Relaxed structures: amorphous Ti50Ta25Zr25 oxide

A learned potential made each cell by melting and quenching, and DFT then relaxed it at 0 K.

A cell of the glass, with its volume free (O68Ta8Ti16Zr8), relaxed in r2SCAN+rVV10:
100
Lattice="10.7794 0 0 0 10.7794 0 0 0 10.7794" pbc="T T T"
O 5.687 1.701 0.106
O 10.021 0.778 0.289
O 6.004 8.648 0.444
O 5.756 5.495 0.494
O 0.761 3.78 0.559
Zr 9.713 4.8 0.672
Ti 2.212 9.595 0.681
Ti 5.903 10.469 0.748
Ti 6.716 7.074 0.902
O 3.198 8.005 0.932
O 9.222 8.738 0.884
Zr 0.675 1.853 1.22
O 2.913 5.208 1.478
O 3.309 2.376 1.617
O 0.348 6.149 1.608
O 8.62 6.342 1.643
O 7.632 10.568 1.659
O 2.039 0.279 1.835
O 9.532 3.055 1.852
Zr 4.65 4.092 1.944
O 0.923 8.533 1.891
Ta 2.168 6.91 2.02
O 5.025 10.752 2.239
Ta 9.943 7.662 2.252
O 6.388 7.297 2.705
Ti 3.537 0.776 3.025
O 6.568 4.437 2.973
O 5.12 2.413 3.151
O 0.79 2.469 3.205
O 9.776 0.549 3.294
Ti 8.139 10.559 3.381
O 8.935 8.769 3.637
Ta 9.662 2.506 3.7
O 2.758 7.192 3.724
O 7.772 1.772 3.835
O 4.392 5.14 3.771
O 3.302 9.905 3.924
O 10.655 7.021 4.038
Ta 6.167 6.121 4.12
Ta 6.412 2.971 4.411
O 2.958 1.656 4.46
O 9.061 4.169 4.465
O 1.842 4.388 4.675
O 6.775 10.249 4.655
O 7.952 6.449 4.934
Ti 1.595 2.669 5.015
O 5.044 7.282 5.122
Ti 3.872 8.771 5.155
Zr 2.996 5.832 5.382
Ta 9.629 7.855 5.374
O 10.548 2.161 5.487
O 6.422 4.65 5.519
O 5.275 2.255 5.734
Ta 8.333 4.883 6.199
O 2.749 7.83 6.242
O 10.677 9.138 6.197
O 7.853 2.94 6.281
O 8.027 8.608 6.307
O 4.767 9.868 6.364
Ta 6.836 10.135 6.548
O 8.421 0.416 6.661
O 2.42 2.609 6.778
O 4.085 5.016 6.873
O 9.587 6.54 6.855
O 1.571 5.775 6.996
Ti 9.262 1.982 7.126
O 9.827 4.011 7.245
Zr 4.495 3.154 7.287
O 7.395 5.636 7.822
O 6.018 0.72 7.896
O 2.26 10.66 7.86
O 0.083 1.145 7.992
Ti 0.272 5.083 8.106
Ti 2.453 7.187 8.144
O 6.481 8.916 8.127
Zr 0.358 9.774 8.126
Ti 1.782 1.805 8.338
Zr 8.046 7.7 8.268
O 0.877 7.867 8.405
Zr 4.176 10.216 8.378
O 3.798 1.721 8.697
O 6.017 3.455 8.705
O 3.716 8.358 8.721
O 8.503 2.055 8.812
O 1.355 3.713 8.815
O 9.279 9.289 8.998
Ti 6.821 1.707 9.251
Ti 6.78 4.968 9.612
O 10.229 5.57 9.647
O 2.377 6.014 9.616
O 7.259 0.011 10.04
O 7.535 6.793 9.997
O 1.127 9.761 10.153
O 1.886 1.667 10.271
O 3.931 3.701 10.406
Ti 2.283 4.452 10.418
O 7.994 4.105 10.462
O 3.973 10.542 10.518
Ti 3.787 1.764 10.688
Ti 8.899 10.256 10.706

A cell of the glass, with its volume free (O68Ta8Ti16Zr8), relaxed in r2SCAN+rVV10:
100
Lattice="10.6559 0 0 0 10.6559 0 0 0 10.6559" pbc="T T T"
Ti 8.848 5.874 0.057
O 3.4 7.46 0.273
O 8.057 7.675 0.325
O 3.041 2.727 0.618
O 8.529 3.95 0.595
O 2.593 10.111 0.637
O 0.501 3.539 0.683
O 10.654 10.586 1.029
Ti 4.746 3.039 1.228
O 6.752 5.768 1.154
O 0.734 8.053 1.236
Zr 4.531 9.942 1.313
O 1.756 5.974 1.419
O 7.761 1.589 1.48
O 8.557 9.667 1.473
O 3.962 4.836 1.566
Ta 2.113 4.041 1.651
O 5.42 7.811 1.745
O 4.922 1.246 1.767
O 9.686 5.923 1.775
Ti 7.195 8.603 2.038
Ti 1.371 9.822 1.998
Ti 9.661 3.89 2.133
Ti 9.231 0.718 2.178
Zr 3.648 6.839 2.35
O 10.156 2.179 2.613
O 1.909 0.766 2.715
O 5.955 3.327 2.752
Ti 0.462 6.832 2.78
O 3.167 8.968 2.756
O 6.177 9.991 2.775
Zr 6.774 5.204 3.015
O 0.622 4.551 3.097
Zr 6.4 1.338 3.318
O 2.803 3.247 3.264
O 7.853 7.491 3.278
O 8.497 4.17 3.477
O 0.489 8.802 3.454
O 2.105 6.855 3.726
O 8.4 0.46 3.823
O 4.94 5.967 3.817
Ta 2.509 1.635 4.25
O 4.462 1.218 4.36
O 10.093 6.406 4.496
Ti 2.047 8.772 4.595
Ti 8.523 7.142 5.012
O 0.904 2.467 5.106
Zr 0.158 4.36 5.12
O 7.102 5.931 5.07
O 1.731 10.607 5.087
O 6.742 1.454 5.402
O 5.035 3.73 5.496
O 3.789 8.562 5.477
O 8.514 8.929 5.644
Ti 8.256 0.269 5.747
Ti 5.254 5.469 5.663
Ti 4.888 1.929 6.107
O 1.391 8.042 6.108
O 3.016 1.864 6.239
O 1.568 5.122 6.223
O 9.195 4.124 6.288
O 9.77 0.819 6.48
O 3.896 6.192 6.74
Zr 1.14 1.108 6.9
O 8.641 6.79 7.03
Ta 3.026 8.094 7.106
O 6.346 5.099 7.26
O 7.267 10.257 7.265
O 2.184 10.016 7.447
O 5.129 0.868 7.544
Ti 8.182 8.6 7.596
Ta 8.279 4.956 7.683
O 1.2 3.232 7.812
Ta 2.519 4.856 7.85
O 4.058 3.672 8.011
O 2.237 6.764 8.393
O 7.406 3.297 8.53
O 6.603 8.26 8.513
O 4.112 8.978 8.493
O 9.347 9.249 8.731
Ti 5.575 4.283 8.836
Ta 5.83 10.185 8.762
O 9.712 4.631 8.983
O 1.443 1.124 9.053
O 7.458 5.811 9.375
Ta 2.57 10.323 9.352
Ti 0.331 3.337 9.456
O 4.802 5.723 9.485
O 7.076 0.701 9.647
O 1.782 4.825 9.649
O 1.322 8.802 9.62
O 9.588 2.048 9.668
O 4.333 0.338 9.907
O 10.284 6.84 10.054
Ta 7.821 2.335 10.194
Ti 1.735 7.011 10.288
Zr 5.998 7.119 10.346
O 5.873 3.194 10.449
Zr 9.845 8.84 10.62
O 5.928 9.26 10.627

A cell of the glass, with its volume free (O68Ta8Ti16Zr8), relaxed in r2SCAN+rVV10:
100
Lattice="10.7979 0 0 0 10.7979 0 0 0 10.7979" pbc="T T T"
O 0.047 10.541 0.058
Ti 8.557 7.49 0.204
Zr 3.366 7.881 0.236
O 2.935 9.879 0.169
O 4.934 3.609 0.359
O 8.704 9.374 0.594
O 6.9 2.119 0.903
Zr 0.376 4.431 1.035
O 9.596 6.018 1.036
O 5.205 8.608 1.173
O 4.214 6.251 1.257
O 9.48 1.411 1.371
O 1.327 2.683 1.44
Zr 4.676 10.575 1.556
Ti 5.911 6.964 1.672
Ti 9.894 10.215 1.746
O 3.985 1.762 1.947
O 6.744 4.969 2.149
O 7.784 7.397 2.088
O 2.591 7.975 2.143
Zr 5.637 3.239 2.177
O 1.679 5.434 2.232
O 9.554 3.823 2.388
O 10.68 8.754 2.412
Ta 8.549 5.602 2.584
Ta 2.219 1.58 2.678
O 0.684 0.391 2.765
O 6.224 10.711 2.807
O 3.062 10.512 2.983
Ti 9.297 2.075 3.116
O 4.169 4.476 3.052
Ta 3.16 6.272 3.055
O 8.89 0.061 3.31
O 7.557 2.526 3.406
Zr 1.459 9.257 3.482
O 5.134 7.095 3.589
O 9.901 5.988 3.804
O 5.205 2.443 4.229
Ti 7.332 10.509 4.206
O 2.38 2.543 4.254
O 7.59 6.069 4.364
O 2.075 7.496 4.44
O 10.227 2.053 4.742
Ti 3.788 3.666 4.747
O 2.913 5.362 4.869
O 8.066 8.879 4.987
O 5.557 9.648 5.116
Zr 6.457 7.568 5.194
O 0.327 9.649 5.236
Ta 6.815 2.891 5.252
O 0.298 4.642 5.448
O 7.471 0.978 5.549
O 8.491 3.9 5.491
O 5.672 4.47 5.62
Ta 9.12 5.768 5.62
Ti 1.341 6.197 5.583
O 10.466 7.162 5.807
Ti 9.78 9.032 6.158
Ta 10.448 3.029 6.331
O 3.53 3.454 6.582
O 7.826 6.707 6.71
Ta 4.903 9.907 6.846
O 3.707 0.627 6.914
O 6.4 2.491 7.033
O 1.183 2.379 7.091
O 5.81 8.089 7.08
O 3.354 8.803 7.205
O 1.736 6.325 7.324
O 9.012 10.37 7.334
Ti 5.166 4.139 7.462
O 9.838 4.847 7.477
O 9.106 2.463 7.604
O 4.481 5.8 7.681
Ti 7.748 1.014 7.782
Ti 2.937 2.031 7.756
O 10.146 8.239 7.836
O 6.235 10.718 7.907
Ti 3.367 7.235 8.112
O 6.758 4.836 8.421
O 0.724 10.106 8.56
O 4.44 2.857 8.683
Zr 6.686 6.956 8.66
Ti 8.521 4.208 8.804
Zr 0.143 6.491 8.856
O 7.242 2.454 9.247
O 7.976 8.433 9.241
Ta 9.695 9.585 9.279
O 2.281 1.523 9.4
O 8.825 5.991 9.358
O 4.674 7.647 9.413
O 8.618 0.482 9.514
O 2.107 7.389 9.518
Ti 1.62 10.746 9.94
O 0.79 5.034 10.032
Ti 5.521 2.275 10.139
O 10.346 7.926 10.238
O 9.313 3.5 10.352
O 5.096 0.601 10.569
Ti 8.421 1.918 10.741
O 6.775 6.72 10.753

A cell of the glass, with its volume free (O68Ta8Ti16Zr8), relaxed in r2SCAN+rVV10:
100
Lattice="10.6128 0 0 0 10.6128 0 0 0 10.6128" pbc="T T T"
Ti 3.423 3.351 0.021
O 0.122 10.266 0.07
Ti 1.688 9.075 0.407
O 8.854 4.603 0.627
O 2.434 7.359 0.591
O 8.459 0.714 0.708
O 10.281 2.79 1.013
O 4.739 6.2 0.982
O 7.266 6.489 1.035
O 5.55 8.974 1.019
Zr 4.503 0.152 1.189
Ti 8.455 2.606 1.364
O 2.4 4.348 1.427
O 2.398 10.475 1.492
O 3.635 2.173 1.599
O 6.899 3.772 1.681
Ti 9.74 10.468 1.841
Zr 0.196 4.716 1.919
Ta 5.845 7.427 1.944
Ta 3.107 6.156 2.039
O 0.551 8.902 2.186
O 6.049 0.798 2.339
Ti 7.848 5.167 2.38
O 9.482 6.29 2.569
O 1.315 6.387 2.74
O 8.608 9.362 2.681
O 0.423 0.728 2.94
O 8.655 1.344 2.985
Ti 3.055 3.1 3.106
O 9.137 3.814 3.058
O 4.094 7.413 3.096
O 3.983 9.969 3.13
O 3.93 4.809 3.239
Ti 2.068 10.344 3.301
O 1.125 3.411 3.408
O 6.564 6.024 3.392
Ta 10.433 7.643 3.56
Ti 10.229 2.245 3.734
Zr 7.072 10.545 3.694
O 6.217 8.573 3.76
O 2.63 1.217 4.345
O 4.515 2.796 4.288
O 2.23 8.784 4.302
O 8.622 7.539 4.62
Ti 4.246 8.836 4.599
O 10.436 9.176 4.921
O 0.576 6.771 5.047
O 5.281 0.06 5.144
Ti 6.829 7.014 5.07
Zr 4.55 4.693 5.312
O 10.167 1.843 5.391
O 2.644 4.801 5.378
Ti 4.112 1.391 5.583
O 4.978 7.156 5.561
O 8.176 10.503 5.58
O 7.683 2.777 5.882
O 6.709 5.321 5.854
O 9.477 4.993 5.964
Ti 8.798 8.831 5.989
Zr 1.372 8.454 6.243
Zr 0.885 5.01 6.302
O 3.428 8.94 6.319
O 7.193 7.945 6.639
Ti 8.779 1.523 6.698
O 4.554 3.006 6.656
O 1.506 2.91 6.844
Ta 8.034 4.322 6.951
O 3.358 0.778 7.205
O 1.678 6.715 7.218
O 4.448 5.467 7.318
O 9.958 8.404 7.342
O 7.336 1.069 7.828
O 9.28 2.995 7.811
Ta 5.213 7.353 7.751
O 1.516 9.825 7.845
O 10.186 0.656 7.865
Ti 1.651 1.682 7.998
O 5.349 9.271 8.07
O 6.428 3.991 8.215
Ti 3.596 9.726 8.198
Ti 4.571 3.893 8.274
O 0.502 4.911 8.297
O 3.546 7.646 8.614
O 8.557 5.103 8.782
Ta 10.232 9.647 8.873
O 3.255 2.384 9.115
O 6.189 6.542 9.067
Zr 1.804 6.347 9.241
O 8.391 9.716 9.305
O 0.725 2.498 9.395
O 3.126 4.854 9.466
Ta 7.382 0.782 9.639
Ta 10.035 3.871 9.583
O 0.692 8.127 9.623
O 7.973 2.678 10.045
O 3.133 9.883 9.991
Zr 6.955 4.869 10.117
O 5.627 0.73 10.157
O 5.151 3.728 10.263
O 0.51 5.257 10.603

A cell of the glass, with its volume free (O68Ta8Ti16Zr8), relaxed in r2SCAN+rVV10:
100
Lattice="10.7264 0 0 0 10.7264 0 0 0 10.7264" pbc="T T T"
O 3.426 8.121 0.006
Ta 4.789 3.644 0.11
Ti 7.825 8.728 0.236
Zr 8.928 3.696 0.35
O 9.295 9.942 0.265
O 2.83 3.202 0.531
O 6.776 3.831 0.497
O 8.622 1.611 0.794
O 0.655 8.493 0.837
O 6.232 7.901 0.995
O 1.31 0.997 1.138
Zr 1.489 4.686 1.148
Ti 4.508 7.046 1.064
O 10.18 5.171 1.183
O 4.352 10.456 1.46
O 8.672 7.97 1.718
O 4.752 3.819 1.993
O 7.784 5.516 2.041
O 2.844 6.015 2.124
Zr 10.135 9.613 2.159
O 6.459 2.073 2.524
Ta 6.556 4.003 2.542
Ti 8.099 1.383 2.62
O 8.614 3.333 2.576
O 5.43 6.252 2.724
Ti 7.17 7.205 2.674
O 0.786 3.625 2.793
O 3.871 8.23 2.824
O 8.047 10.241 2.755
O 10.119 0.846 2.87
Ti 0.953 1.821 2.922
Ti 3.336 10.08 2.984
Zr 9.649 5.162 3.216
O 2.679 1.222 3.264
O 1.383 9.388 3.286
O 0.356 6.573 3.528
Ta 3.608 6.585 3.816
O 9.669 8.823 4.032
O 8.354 6.413 4.177
O 6.83 8.299 4.157
O 3.632 4.719 4.312
O 6.48 4.41 4.397
Ti 0.637 8.116 4.412
O 7.31 1.001 4.573
O 4.032 10.413 4.556
O 0.891 1.847 4.842
Ta 7.966 9.848 4.823
O 9.82 4.136 4.98
O 4.776 2.483 5.158
O 2.347 7.21 5.161
Zr 2.936 1.384 5.343
O 5.069 6.624 5.339
Ti 4.949 4.311 5.436
O 9.411 0.001 5.654
Zr 7.322 6.734 5.822
Ti 6.029 1.257 5.922
Ta 0.298 3.296 6.078
O 2.328 3.294 6.214
O 0.416 8.734 6.243
O 6.465 10.216 6.295
O 8.08 8.524 6.407
O 1.873 0.33 6.835
O 6.891 4.916 6.839
O 4.31 0.867 6.934
O 9.033 6.319 6.993
O 3.491 8.641 6.964
O 10.201 2.063 7.14
O 6.92 2.22 7.108
O 4.209 4.966 7.053
Ti 4.371 6.936 7.061
Zr 10.561 0.029 7.201
Ti 1.72 7.942 7.254
O 0.644 4.719 7.371
Ti 2.434 4.456 7.726
O 5.97 7.446 7.669
O 2.655 6.496 7.997
Ti 3.377 10.395 7.967
Zr 6.924 9.303 8.082
Ta 7.216 3.731 8.257
O 8.714 10.462 8.31
Ti 9.337 6.527 8.636
O 0.249 7.378 8.691
O 1.806 9.18 8.679
O 4.988 9.824 8.756
O 2.476 3.12 8.869
O 5.562 3.85 8.99
O 0.136 0.816 9.329
O 8.408 2.47 9.284
O 8.521 4.951 9.323
O 8.124 7.876 9.341
O 3.063 0.524 9.655
Ti 9.036 0.744 9.853
Ta 1.601 1.836 10.229
Ta 1.614 7.819 10.19
O 6.847 10.168 10.233
O 1.609 5.965 10.365
Ti 4.901 0.047 10.519
O 5.196 1.771 10.518
O 0.256 3.196 10.61
O 4.55 5.61 10.713

A cell of the glass, with its volume free (O68Ta8Ti16Zr8), relaxed in r2SCAN+rVV10:
100
Lattice="10.7918 0 0 0 10.7918 0 0 0 10.7918" pbc="T T T"
Zr 7.189 1.943 0.005
O 5.047 5.526 0.009
Ti 7.21 7.806 0.095
O 7.982 9.344 0.282
O 8.869 3.223 0.448
O 3.203 3.703 0.437
Ti 10.601 6.766 0.625
Ti 1.763 0.186 0.711
O 10.297 8.452 1.134
O 6.644 3.599 1.426
O 10.724 0.108 1.455
O 0.67 3.714 1.548
O 6.575 0.825 1.626
O 2.044 9.537 1.625
Ti 5.004 4.599 1.727
O 9.41 5.531 1.843
O 6.881 7.37 1.787
O 2.457 1.406 1.875
Ti 8.296 4.112 2.082
O 0.903 6.413 2.095
O 4.003 7.766 2.144
Ta 2.438 3.236 2.152
O 3.151 5.223 2.363
O 9.52 2.938 2.934
O 4.325 3.15 2.946
O 5.722 5.551 2.962
Ti 2.597 6.847 3.02
Ti 0.602 9.643 2.978
Ta 5.568 7.567 3.173
Ta 6.413 0.423 3.415
Zr 10.782 4.879 3.459
O 6.153 9.315 3.572
O 1.597 3.514 3.87
O 1.634 8.317 3.903
O 8.08 4.501 3.976
O 1.171 0.111 4.112
O 10.009 8.913 4.116
O 8.228 0.249 4.151
O 4.744 0.713 4.229
O 6.757 2.224 4.23
O 4.015 6.948 4.421
O 1.417 5.929 4.569
Zr 8.82 2.292 4.682
Zr 4.737 2.599 4.914
O 9.681 6.165 4.906
O 6.537 6.979 4.926
Ti 7.794 5.741 5.256
O 10.549 3.681 5.384
Zr 0.388 7.539 5.352
O 2.705 1.923 5.525
O 10.111 0.958 5.694
O 3.54 4.348 5.698
O 6.117 4.539 5.694
Ti 4.728 5.859 5.71
Zr 9.113 9.95 5.697
Ti 1.816 3.543 5.799
Ti 1.185 0.567 5.927
O 0.353 9.549 6.427
O 8.39 3.142 6.488
O 8.882 8.041 6.557
O 5.675 2.226 6.793
O 7.67 10.729 6.93
O 4.65 6.867 7.118
O 0.938 2.104 7.178
Ta 9.897 4.265 7.224
O 8.077 5.409 7.185
O 1.379 7.291 7.228
O 1.109 4.598 7.3
Ti 6.741 3.689 7.418
O 2.158 10.767 7.555
O 4.932 10.475 7.7
Ti 6.452 0.808 7.846
O 10.141 6.046 8.083
Ta 8.721 7.316 8.328
Zr 1.296 8.999 8.334
O 3.199 2.769 8.428
O 5.556 4.709 8.427
Ti 1.912 1.527 8.635
O 7.258 2.423 8.681
Ti 1.301 5.969 8.735
O 9.868 3.376 8.794
O 6.882 7.349 8.831
O 3.348 8.556 8.919
O 9.71 8.909 8.919
O 3.077 5.594 9.061
Zr 4.752 6.874 9.119
Ta 4.572 10.038 9.469
Ta 4.188 3.876 9.622
O 6.246 0.254 9.702
O 0.965 7.452 9.845
O 0.772 10.334 9.853
O 3.215 0.378 10.111
O 1.024 2.074 10.17
O 0.425 5.104 10.222
O 8.911 0.817 10.282
O 5.325 2.616 10.274
O 8.816 6.844 10.337
O 5.386 8.489 10.39
Ti 10.619 3.401 10.61
Ta 9.764 10.046 10.696
